Relaxed structures from a DFT study of these cases:
- a Si dangling bond (backed by three C) near the interface of SiO2 on the polar faces of 4H-SiC (model 2)
- a Si dangling bond (backed by three C) with added H near the interface of SiO2 on the polar faces of 4H-SiC (model 2)

They can include metastable forms and reference structures, such as a clean host or a free molecule. Learned potentials proposed many of the starting structures, and made any amorphous part.

A periodic cell (C91H9O62Si119, charge +1), relaxed in r2SCAN:
281
Lattice="11.0972 0 0 -0.4268 11.089 0 -0.5752 0.4311 25.8088" pbc="T T T"
C 1.596 0.627 0.673
C 9.691 1.326 0.655
C 3.696 2.872 0.693
C 8.829 4.265 0.725
C 5.83 5.073 0.694
C 2.801 5.803 0.713
C 4.973 8 0.744
C 7.081 10.183 0.672
C 4.13 10.99 0.683
C 6.695 2.068 0.763
C 0.712 3.567 0.805
C -0.176 6.513 0.766
C 7.968 7.258 0.76
C 1.968 8.743 0.765
C 10.108 9.481 0.769
Si 6.263 0.359 1.345
Si 3.273 1.141 1.329
Si 0.292 1.83 1.336
Si 8.405 2.548 1.335
Si 5.409 3.315 1.307
Si 7.558 5.528 1.33
Si 4.52 6.292 1.325
Si 6.676 8.467 1.349
Si 3.691 9.235 1.29
Si 0.716 9.997 1.326
Si 8.818 10.705 1.286
Si 2.413 4.077 1.369
Si 10.517 4.786 1.393
Si 1.535 7.028 1.366
Si 9.664 7.761 1.363
C 6.256 0.357 3.237
C 3.272 1.119 3.229
C 0.281 1.836 3.236
C 8.398 2.569 3.235
C 5.406 3.331 3.215
C 7.538 5.529 3.233
C 4.54 6.278 3.228
C 6.688 8.492 3.241
C 3.696 9.254 3.207
C 0.706 9.995 3.23
C 8.801 10.712 3.204
C 2.415 4.066 3.258
C 10.521 4.796 3.275
C 1.555 7.024 3.257
C 9.671 7.757 3.256
Si 6.684 2.091 3.849
Si 5.827 5.046 3.85
Si 4.978 8.012 3.82
Si 1.983 8.765 3.836
Si 10.094 9.49 3.847
Si 1.563 0.618 3.865
Si 9.67 1.34 3.854
Si 3.703 2.839 3.865
Si 0.705 3.562 3.876
Si 8.811 4.294 3.869
Si 2.838 5.788 3.859
Si -0.149 6.527 3.879
Si 7.966 7.256 3.861
Si 7.109 10.219 3.853
Si 4.119 10.97 3.851
C 9.674 1.349 5.747
C 6.675 2.096 5.744
C 5.822 5.041 5.747
C 7.968 7.254 5.749
C 4.996 8.014 5.721
C 1.989 8.76 5.742
C 10.101 9.489 5.742
C 7.112 10.228 5.742
C 4.114 10.971 5.746
C 1.56 0.618 5.761
C 3.694 2.836 5.765
C 0.708 3.565 5.771
C 8.811 4.296 5.759
C 2.845 5.795 5.759
C -0.14 6.524 5.768
Si 3.298 7.543 6.24
Si 10.946 0.122 6.391
Si 7.963 0.872 6.368
Si 4.975 1.603 6.391
Si 1.987 2.337 6.404
Si 10.092 3.07 6.397
Si 7.104 3.813 6.393
Si 4.121 4.557 6.399
Si 1.13 5.285 6.399
Si 9.251 6.016 6.381
Si 6.262 6.756 6.358
Si 0.272 8.256 6.384
Si 8.393 8.989 6.363
Si 5.401 9.745 6.354
Si 2.41 10.483 6.391
H 2.343 7.009 7.724
C 6.236 6.75 8.248
C 8.38 8.984 8.246
C 5.367 9.709 8.241
C 7.953 0.876 8.253
C 4.971 1.594 8.295
C 1.979 2.337 8.306
C 10.089 3.069 8.3
C 7.097 3.815 8.298
C 4.114 4.548 8.31
C 1.138 5.288 8.32
C 9.257 6.007 8.265
C 3.162 7.496 8.278
C 0.268 8.251 8.292
C 2.397 10.481 8.295
C -0.589 11.206 8.293
Si 7.977 7.239 8.841
Si 4.963 7.974 8.834
Si 7.101 10.239 8.831
Si 1.535 0.62 8.934
Si 9.654 1.348 8.927
Si 6.678 2.091 8.929
Si 3.688 2.813 8.941
Si 0.691 3.555 8.945
Si 8.808 4.296 8.932
Si 5.82 5.038 8.938
Si -0.157 6.522 8.942
Si 10.072 9.48 8.913
Si 4.112 10.956 8.912
Si 2.834 5.691 9.032
Si 1.93 8.802 8.963
C 7.973 7.226 10.684
C 4.894 7.96 10.677
C 7.097 10.245 10.673
C 1.532 0.612 10.826
C 9.649 1.343 10.826
C 6.678 2.086 10.83
C 3.682 2.826 10.832
C 0.69 3.566 10.839
C 8.797 4.299 10.829
C 5.804 5.041 10.839
C -0.156 6.525 10.837
C 1.968 8.75 10.828
C 10.074 9.469 10.805
C 4.115 10.948 10.797
C 2.82 5.782 10.891
Si 6.66 8.482 11.112
Si 6.264 0.342 11.418
Si 3.253 1.09 11.441
Si 7.518 5.554 11.434
Si 9.627 7.741 11.436
Si 3.697 9.217 11.427
Si 8.774 10.693 11.414
Si 0.248 1.847 11.487
Si 8.383 2.573 11.497
Si 5.393 3.303 11.489
Si 2.393 4.042 11.506
Si 10.499 4.798 11.473
Si 4.536 6.278 11.501
Si 1.539 7.043 11.51
Si 0.682 9.973 11.461
C 6.642 8.467 12.838
C 6.289 0.309 13.323
C 3.26 1.077 13.32
C 7.497 5.588 13.327
C 3.744 9.205 13.327
C 0.69 9.964 13.349
C 8.753 10.654 13.307
C 0.232 1.857 13.408
C 8.392 2.574 13.436
C 5.397 3.281 13.407
C 2.399 4.059 13.395
C 10.487 4.813 13.359
C 1.543 7.08 13.422
C 9.594 7.738 13.363
C 4.538 6.293 13.476
Si 7.032 9.966 13.838
Si 1.533 0.613 13.942
Si 7.763 7.421 13.858
Si 5.19 8.061 13.893
Si 10.059 9.45 13.894
Si 4.155 10.941 13.869
Si 9.635 1.254 14.023
Si 6.694 2.016 14.01
Si 3.667 2.787 13.98
Si 0.666 3.6 14.024
Si 8.771 4.363 13.984
Si 5.833 5.03 13.985
Si -0.194 6.542 13.984
Si 2.038 8.829 14.043
Si 2.789 5.805 14.063
C 6.673 8.499 15.159
H 1.503 0.617 15.407
O 9.961 9.419 15.522
O 4.253 10.882 15.494
O 9.706 0.899 15.648
O 6.757 1.879 15.637
O 3.595 2.668 15.599
O 8.617 4.521 15.62
O 6.011 5.031 15.616
O -0.067 6.413 15.618
O 0.674 3.869 15.664
O 2.49 5.753 15.7
O 2.225 9.227 15.672
H 6.697 8.516 16.244
Si 0.996 5.362 16.291
Si 3.173 10.269 16.535
Si 9.587 10.619 16.516
Si 7.323 4.824 16.562
Si 3.566 2.038 17.081
O 2.919 0.528 17.171
Si 6.59 2.116 17.232
O 7.541 6.09 17.515
O 8.323 10.2 17.457
O -0.246 10.8 17.495
O 7.051 3.615 17.572
O 5.06 1.91 17.657
O 4.031 9.541 17.679
O 0.827 5.479 17.885
O 2.768 3.102 18.005
O 7.506 1.214 18.168
O 5.797 7.727 18.456
Si 7.926 11.091 18.765
O 0.745 1.831 18.866
Si 6.913 6.65 18.892
Si 4.492 8.571 18.866
Si 0.175 0.368 18.966
O 3.287 7.542 19.092
Si 1.926 2.78 19.352
O 9.735 0.451 19.473
Si 0.545 5.407 19.485
O 8.107 7.46 19.59
O 6.339 5.498 19.906
O 10.111 5.772 19.891
O -0.495 8.361 19.932
O 7.063 10.379 19.915
O 1.093 3.991 19.998
O 0.687 10.651 20.011
O 3.779 5.233 20.307
Si 9.508 7.225 20.32
O 4.764 9.331 20.274
O 5.313 0.798 20.365
O 2.93 2.11 20.417
O 1.414 6.44 20.368
Si 2.997 6.64 20.387
Si 5.698 10.556 20.761
Si 5.233 4.837 20.9
Si 0.206 9.436 20.935
Si 4.36 1.858 21.114
O 5.237 3.229 21.08
O 3.501 7.381 21.729
O 1.412 8.865 21.825
O 9.182 7.459 21.898
O 10.153 9.906 21.983
O 5.389 5.428 22.409
O 6.034 10.617 22.35
O 3.997 1.211 22.562
Si 2.713 8.421 22.66
Si 9.361 8.783 22.821
O 3.559 9.723 23.103
O 8.023 9.414 23.428
Si 7.004 10.651 23.64
Si 3.108 11.185 23.625
O 8.141 1.014 23.776
Si 5.515 4.705 23.839
O 1.492 11.061 23.869
O 4.591 3.372 24.039
O 7.027 4.189 23.965
O 2.44 7.643 24.05
O -0.418 1.142 24.087
O 1.896 2.5 24.126
O 2.714 4.941 24.058
O 10.248 8.314 24.095
O 9.379 3.382 24.207
O 0.453 6.017 24.234
O 8.962 6.022 24.213
Si 1.098 1.161 24.617
Si 9.291 1.809 24.593
Si 3.08 3.47 24.649
Si 8.399 4.586 24.688
Si 1.997 6.229 24.682
Si 10.263 6.835 24.743
O 5.234 5.776 25.049
O 6.24 10.387 25.048
O 4.158 0.567 25.053
H 6.115 2.442 25.479
H 0.134 4.02 25.519
H 7.376 7.712 25.472
H 4.434 8.42 25.457
H 1.356 9.159 25.48
H 9.558 9.867 25.486

A periodic cell (C91H9O62Si119, charge +1), relaxed in r2SCAN:
281
Lattice="11.0972 0 0 -0.4268 11.089 0 -0.5752 0.4311 25.8088" pbc="T T T"
C 1.584 0.629 0.668
C 9.678 1.329 0.651
C 3.683 2.874 0.691
C 8.816 4.268 0.722
C 5.816 5.075 0.695
C 2.788 5.806 0.712
C 4.959 8.001 0.745
C 7.067 10.183 0.669
C 4.117 10.992 0.681
C 6.682 2.071 0.761
C 0.7 3.57 0.801
C -0.189 6.515 0.763
C 7.952 7.261 0.759
C 1.956 8.745 0.762
C 10.095 9.484 0.764
Si 6.25 0.361 1.342
Si 3.261 1.143 1.325
Si 0.28 1.832 1.331
Si 8.392 2.551 1.331
Si 5.396 3.318 1.307
Si 7.544 5.53 1.328
Si 4.505 6.294 1.331
Si 3.679 9.236 1.29
Si 0.704 9.999 1.32
Si 8.802 10.708 1.278
Si 2.401 4.08 1.368
Si 10.504 4.787 1.388
Si 1.523 7.03 1.365
Si 9.649 7.763 1.355
Si 6.659 8.468 1.354
C 6.244 0.359 3.234
C 3.261 1.12 3.225
C 0.268 1.837 3.232
C 8.386 2.571 3.231
C 5.394 3.333 3.214
C 7.524 5.531 3.232
C 4.524 6.28 3.233
C 9.653 7.76 3.249
C 6.667 8.491 3.246
C 3.684 9.256 3.206
C 0.694 9.996 3.224
C 8.782 10.716 3.195
C 2.402 4.069 3.257
C 10.507 4.798 3.27
C 1.541 7.026 3.255
Si 9.657 1.343 3.847
Si 6.672 2.092 3.846
Si 4.953 8.01 3.845
Si 1.977 8.765 3.836
Si 10.076 9.498 3.823
Si 4.108 10.97 3.848
Si 1.552 0.62 3.857
Si 3.69 2.841 3.862
Si 0.694 3.564 3.872
Si 8.797 4.296 3.865
Si 5.811 5.049 3.851
Si 2.823 5.792 3.871
Si -0.165 6.529 3.865
Si 7.947 7.259 3.858
Si 7.092 10.218 3.851
C 9.662 1.35 5.744
C 6.667 2.097 5.741
C 5.809 5.044 5.747
C 7.948 7.256 5.749
C 4.95 8.006 5.738
C 1.973 8.763 5.734
C 10.072 9.506 5.721
C 7.097 10.226 5.741
C 4.106 10.972 5.743
C 1.55 0.622 5.756
C 3.684 2.835 5.76
C 0.692 3.568 5.768
C 8.799 4.298 5.757
C 2.819 5.787 5.764
C -0.16 6.535 5.761
Si 0.252 8.288 6.289
Si 10.939 0.127 6.378
Si 7.952 0.871 6.364
Si 4.966 1.605 6.386
Si 1.978 2.342 6.396
Si 10.082 3.07 6.391
Si 7.089 3.816 6.388
Si 4.105 4.56 6.395
Si 1.116 5.29 6.392
Si 9.232 6.02 6.369
Si 6.232 6.766 6.365
Si 3.241 7.516 6.365
Si 8.375 8.989 6.352
Si 5.383 9.733 6.359
Si 2.405 10.484 6.378
H 0.959 7.361 8.053
C 0.317 8.245 8.242
C 8.396 8.973 8.242
C 5.389 9.725 8.248
C 7.959 0.878 8.252
C 4.971 1.608 8.291
C 1.976 2.34 8.3
C 10.088 3.061 8.297
C 7.085 3.816 8.295
C 4.097 4.562 8.3
C 1.108 5.294 8.315
C 9.225 5.995 8.261
C 6.233 6.76 8.256
C 3.222 7.515 8.26
C 2.416 10.498 8.285
C -0.576 11.178 8.286
Si 7.955 7.236 8.844
Si 4.938 7.988 8.849
Si 7.107 10.243 8.831
Si 1.548 0.62 8.929
Si 9.657 1.339 8.924
Si 6.677 2.093 8.925
Si 3.686 2.834 8.933
Si 0.694 3.552 8.942
Si 8.789 4.274 8.931
Si 5.805 5.048 8.931
Si 2.047 8.811 8.948
Si 10.059 9.476 8.923
Si 4.134 10.971 8.908
Si 2.829 5.79 8.951
Si -0.238 6.409 9.002
C 7.978 7.226 10.688
C 4.921 7.973 10.701
C 7.111 10.245 10.674
C 1.541 0.614 10.82
C 9.659 1.34 10.823
C 6.683 2.087 10.828
C 3.686 2.832 10.824
C 0.694 3.567 10.835
C 8.798 4.295 10.828
C 5.804 5.044 10.835
C 1.985 8.752 10.813
C 10.092 9.455 10.796
C 4.125 10.953 10.796
C 2.824 5.795 10.852
C -0.159 6.522 10.852
Si 6.667 8.485 11.126
Si 6.274 0.343 11.417
Si 3.263 1.097 11.434
Si 7.516 5.554 11.434
Si 9.623 7.739 11.446
Si 3.717 9.219 11.43
Si 8.784 10.692 11.412
Si 0.259 1.848 11.483
Si 8.386 2.569 11.496
Si 5.396 3.307 11.482
Si 2.404 4.061 11.484
Si 10.499 4.782 11.482
Si 4.536 6.287 11.488
Si 1.561 7.043 11.497
Si 0.702 9.973 11.451
C 6.664 8.473 12.85
C 6.299 0.31 13.324
C 3.269 1.081 13.314
C 7.503 5.589 13.328
C 3.754 9.21 13.329
C 0.7 9.965 13.339
C 8.768 10.654 13.304
C 0.242 1.86 13.403
C 8.4 2.574 13.434
C 5.403 3.284 13.402
C 2.407 4.067 13.38
C 10.492 4.813 13.361
C 1.551 7.084 13.412
C 9.603 7.74 13.367
C 4.545 6.297 13.472
Si 7.045 9.97 13.847
Si 1.543 0.614 13.934
Si 7.772 7.422 13.869
Si 5.201 8.064 13.893
Si 10.073 9.452 13.893
Si 4.163 10.946 13.867
Si 9.646 1.256 14.02
Si 6.699 2.019 14.008
Si 3.672 2.794 13.971
Si 0.679 3.603 14.018
Si 8.775 4.363 13.986
Si 5.837 5.033 13.982
Si -0.183 6.544 13.98
Si 2.048 8.832 14.038
Si 2.799 5.809 14.056
C 6.681 8.502 15.17
H 1.509 0.612 15.399
O 9.975 9.423 15.52
O 4.257 10.89 15.493
O 9.712 0.899 15.644
O 6.76 1.885 15.634
O 3.592 2.674 15.591
O 8.621 4.523 15.621
O 6.015 5.03 15.614
O -0.057 6.416 15.612
O 0.686 3.872 15.658
O 2.498 5.759 15.693
O 2.229 9.232 15.667
Si 1.006 5.365 16.287
H 6.698 8.516 16.255
Si 3.175 10.275 16.532
Si 9.594 10.621 16.515
Si 7.325 4.825 16.562
Si 3.564 2.046 17.074
O 2.92 0.534 17.165
Si 6.59 2.12 17.229
O 7.539 6.092 17.515
O 8.327 10.201 17.454
O -0.242 10.803 17.497
O 7.057 3.616 17.572
O 5.059 1.92 17.651
O 4.031 9.546 17.675
O 0.832 5.483 17.879
O 2.765 3.107 17.998
O 7.501 1.21 18.162
O 5.792 7.726 18.454
Si 7.925 11.092 18.761
O 0.743 1.836 18.862
Si 6.91 6.651 18.891
Si 4.489 8.574 18.863
Si 0.174 0.373 18.967
O 3.281 7.548 19.088
Si 1.924 2.786 19.347
O 9.732 0.456 19.469
Si 0.543 5.412 19.479
O 8.102 7.465 19.587
O 6.337 5.501 19.907
O 10.108 5.778 19.88
O -0.5 8.368 19.928
O 7.061 10.381 19.912
O 1.091 3.996 19.992
O 0.683 10.657 20.016
O 3.776 5.239 20.301
Si 9.505 7.229 20.315
O 4.761 9.335 20.27
O 5.311 0.803 20.361
O 2.929 2.114 20.41
O 1.41 6.445 20.364
Si 2.992 6.646 20.384
Si 5.695 10.56 20.757
Si 5.227 4.841 20.899
Si 0.199 9.44 20.936
Si 4.356 1.861 21.111
O 5.232 3.233 21.078
O 3.495 7.387 21.725
O 1.403 8.865 21.826
O 9.18 7.459 21.894
O 10.143 9.909 21.98
O 6.026 10.619 22.346
O 5.378 5.433 22.408
O 3.989 1.213 22.557
Si 2.705 8.424 22.659
Si 9.352 8.784 22.818
O 3.55 9.726 23.1
O 8.012 9.412 23.422
Si 6.994 10.649 23.638
Si 3.098 11.188 23.622
O 8.131 1.012 23.775
Si 5.501 4.71 23.839
O 1.482 11.065 23.863
O 4.58 3.375 24.037
O 7.015 4.194 23.962
O 2.433 7.644 24.048
O -0.429 1.147 24.082
O 1.886 2.503 24.122
O 2.703 4.943 24.056
O 10.237 8.316 24.093
O 9.365 3.384 24.202
O 0.443 6.021 24.232
O 8.952 6.024 24.209
Si 1.087 1.165 24.613
Si 9.28 1.812 24.589
Si 3.068 3.473 24.648
Si 8.387 4.59 24.685
Si 1.987 6.231 24.681
Si 10.253 6.837 24.74
O 5.219 5.778 25.049
O 6.228 10.384 25.044
O 4.146 0.569 25.05
H 6.102 2.445 25.477
H 0.123 4.023 25.515
H 7.354 7.716 25.471
H 4.421 8.418 25.458
H 1.347 9.159 25.477
H 9.545 9.87 25.481

A periodic cell (C91H9O62Si119, charge +1), relaxed in r2SCAN:
281
Lattice="11.0972 0 0 -0.4268 11.089 0 -0.5752 0.4311 25.8088" pbc="T T T"
C 1.584 0.628 0.668
C 9.679 1.327 0.652
C 3.684 2.873 0.691
C 8.816 4.267 0.723
C 5.817 5.074 0.694
C 2.789 5.804 0.711
C 4.96 8.001 0.743
C 7.069 10.183 0.67
C 4.118 10.991 0.681
C 6.683 2.07 0.761
C 0.7 3.568 0.801
C -0.189 6.513 0.763
C 7.954 7.259 0.759
C 1.956 8.744 0.761
C 10.095 9.482 0.764
Si 6.251 0.36 1.343
Si 3.261 1.142 1.325
Si 0.281 1.83 1.332
Si 8.392 2.549 1.333
Si 5.397 3.317 1.306
Si 7.545 5.529 1.329
Si 4.507 6.293 1.326
Si 3.678 9.235 1.288
Si 0.703 9.998 1.32
Si 8.805 10.706 1.283
Si 2.401 4.078 1.366
Si 10.504 4.786 1.39
Si 1.522 7.029 1.363
Si 9.651 7.762 1.359
Si 6.661 8.468 1.35
C 6.245 0.358 3.235
C 3.261 1.119 3.225
C 0.27 1.836 3.232
C 8.386 2.57 3.232
C 5.394 3.333 3.215
C 7.524 5.53 3.233
C 4.525 6.28 3.229
C 6.671 8.493 3.242
C 3.681 9.256 3.204
C 0.692 9.996 3.223
C 8.788 10.712 3.2
C 2.402 4.066 3.254
C 10.507 4.796 3.271
C 1.541 7.025 3.252
C 9.656 7.758 3.252
Si 9.659 1.34 3.849
Si 6.673 2.092 3.846
Si 4.959 8.014 3.831
Si 1.967 8.765 3.83
Si 10.082 9.491 3.842
Si 4.108 10.97 3.847
Si 1.552 0.617 3.859
Si 3.689 2.84 3.859
Si 0.693 3.562 3.872
Si 8.798 4.295 3.867
Si 5.812 5.05 3.85
Si 2.822 5.79 3.86
Si -0.164 6.528 3.873
Si 7.95 7.259 3.859
Si 7.097 10.219 3.85
C 9.664 1.348 5.743
C 6.665 2.098 5.743
C 7.95 7.258 5.748
C 4.956 8.014 5.726
C 1.959 8.765 5.727
C 10.088 9.489 5.739
C 7.101 10.229 5.739
C 4.104 10.972 5.743
C 1.55 0.617 5.758
C 3.682 2.834 5.76
C 0.695 3.565 5.768
C 8.798 4.297 5.758
C 5.806 5.046 5.751
C 2.821 5.792 5.756
C -0.157 6.524 5.762
Si 3.231 7.541 6.283
Si 10.938 0.12 6.385
Si 7.955 0.874 6.364
Si 4.965 1.604 6.385
Si 1.975 2.336 6.396
Si 10.082 3.07 6.391
Si 7.089 3.818 6.39
Si 4.101 4.556 6.385
Si 1.116 5.291 6.39
Si 9.234 6.019 6.375
Si 6.239 6.772 6.359
Si 0.261 8.252 6.374
Si 8.383 8.992 6.359
Si 5.389 9.743 6.35
Si 2.401 10.476 6.379
H 3.911 6.601 8.101
C 3.28 7.51 8.203
C 8.389 8.987 8.245
C 5.402 9.759 8.242
C 7.96 0.891 8.251
C 4.965 1.603 8.291
C 1.977 2.325 8.301
C 10.079 3.068 8.296
C 7.083 3.825 8.296
C 4.087 4.562 8.31
C 1.095 5.275 8.303
C 9.245 6.008 8.262
C 6.232 6.775 8.258
C 0.279 8.234 8.281
C 2.411 10.44 8.287
C -0.586 11.202 8.289
Si 7.976 7.244 8.84
Si 7.123 10.259 8.832
Si 1.543 0.598 8.927
Si 9.658 1.349 8.924
Si 6.675 2.097 8.926
Si 3.682 2.816 8.937
Si 0.679 3.538 8.941
Si 8.799 4.299 8.928
Si 5.812 5.052 8.941
Si -0.173 6.519 8.933
Si 5.008 8.063 8.872
Si 1.952 8.738 8.934
Si 10.085 9.475 8.908
Si 4.117 10.965 8.908
Si 2.734 5.663 9.021
C 7.979 7.23 10.686
C 4.921 7.979 10.702
C 7.11 10.251 10.675
C 1.54 0.606 10.819
C 9.655 1.345 10.824
C 6.68 2.09 10.828
C 3.684 2.829 10.827
C 0.691 3.563 10.835
C 8.797 4.3 10.826
C 5.803 5.046 10.838
C -0.155 6.523 10.832
C 1.988 8.731 10.803
C 10.084 9.466 10.801
C 4.121 10.951 10.794
C 2.814 5.789 10.873
Si 6.68 8.491 11.129
Si 6.271 0.345 11.417
Si 3.258 1.091 11.436
Si 7.52 5.559 11.433
Si 9.633 7.741 11.435
Si 3.708 9.22 11.428
Si 0.696 9.964 11.444
Si 8.786 10.695 11.415
Si 0.254 1.843 11.482
Si 8.387 2.574 11.494
Si 5.395 3.306 11.485
Si 2.395 4.042 11.499
Si 10.499 4.796 11.469
Si 4.539 6.288 11.489
Si 1.538 7.041 11.508
C 6.661 8.474 12.851
C 6.295 0.311 13.323
C 3.267 1.08 13.314
C 7.501 5.591 13.326
C 3.75 9.209 13.326
C 0.702 9.96 13.335
C 8.764 10.656 13.308
C 0.24 1.857 13.403
C 8.397 2.575 13.434
C 5.401 3.284 13.403
C 2.404 4.063 13.387
C 10.491 4.813 13.355
C 1.548 7.081 13.418
C 9.602 7.739 13.364
C 4.541 6.297 13.467
Si 7.043 9.972 13.848
Si 1.54 0.61 13.932
Si 7.773 7.423 13.868
Si 5.198 8.066 13.893
Si 10.071 9.451 13.89
Si 4.16 10.945 13.867
Si 9.642 1.256 14.022
Si 6.698 2.019 14.007
Si 3.671 2.79 13.975
Si 0.671 3.601 14.019
Si 8.774 4.364 13.983
Si 5.836 5.034 13.98
Si -0.188 6.542 13.982
Si 2.045 8.83 14.04
Si 2.794 5.808 14.058
C 6.677 8.501 15.17
H 1.507 0.605 15.398
O 9.978 9.426 15.518
O 4.255 10.887 15.492
O 9.712 0.903 15.647
O 6.758 1.884 15.634
O 3.592 2.671 15.594
O 8.618 4.524 15.618
O 6.011 5.034 15.612
O -0.061 6.413 15.615
O 0.681 3.869 15.658
O 2.495 5.754 15.695
O 2.228 9.229 15.668
Si 1.002 5.362 16.288
H 6.693 8.514 16.255
Si 3.174 10.273 16.532
Si 9.594 10.622 16.514
Si 7.322 4.827 16.56
Si 3.564 2.042 17.076
O 2.918 0.531 17.166
Si 6.589 2.119 17.229
O 7.538 6.092 17.513
O 8.327 10.202 17.451
O -0.242 10.802 17.497
O 7.05 3.617 17.569
O 5.059 1.914 17.652
O 4.032 9.544 17.675
O 0.831 5.48 17.881
O 2.766 3.104 18
O 7.505 1.213 18.161
O 5.792 7.725 18.455
Si 7.925 11.092 18.759
O 0.742 1.835 18.864
Si 6.91 6.65 18.891
Si 4.489 8.574 18.863
Si 0.174 0.372 18.967
O 3.281 7.548 19.089
Si 1.924 2.784 19.349
O 9.732 0.454 19.469
Si 0.544 5.41 19.481
O 8.104 7.464 19.586
O 6.339 5.499 19.907
O 10.109 5.776 19.882
O -0.499 8.366 19.928
O 7.059 10.381 19.908
O 1.092 3.994 19.994
O 0.683 10.656 20.015
O 3.778 5.239 20.3
Si 9.505 7.228 20.315
O 4.76 9.335 20.27
O 5.312 0.803 20.361
O 2.929 2.112 20.411
O 1.411 6.443 20.364
Si 2.993 6.645 20.384
Si 5.695 10.56 20.757
Si 5.228 4.84 20.899
Si 0.2 9.438 20.935
Si 4.357 1.86 21.112
O 5.231 3.232 21.078
O 3.497 7.385 21.725
O 1.405 8.864 21.825
O 9.179 7.459 21.893
O 10.145 9.908 21.98
O 6.028 10.619 22.345
O 5.379 5.432 22.408
O 3.991 1.212 22.558
Si 2.706 8.423 22.659
Si 9.353 8.784 22.818
O 3.551 9.725 23.101
O 8.013 9.412 23.422
Si 6.996 10.65 23.637
Si 3.099 11.187 23.622
O 8.132 1.013 23.773
Si 5.503 4.708 23.838
O 1.483 11.063 23.864
O 4.581 3.374 24.036
O 7.016 4.191 23.962
O 2.433 7.643 24.047
O -0.428 1.145 24.082
O 1.887 2.502 24.122
O 2.703 4.942 24.055
O 10.238 8.314 24.093
O 9.367 3.383 24.204
O 0.443 6.019 24.232
O 8.951 6.023 24.209
Si 1.088 1.163 24.613
Si 9.281 1.81 24.59
Si 3.069 3.471 24.647
Si 8.387 4.588 24.686
Si 1.987 6.23 24.68
Si 10.252 6.835 24.74
O 5.222 5.777 25.048
O 6.231 10.386 25.044
O 4.147 0.568 25.05
H 6.102 2.444 25.477
H 0.122 4.021 25.515
H 7.36 7.713 25.471
H 4.422 8.419 25.456
H 1.345 9.159 25.476
H 9.542 9.867 25.481
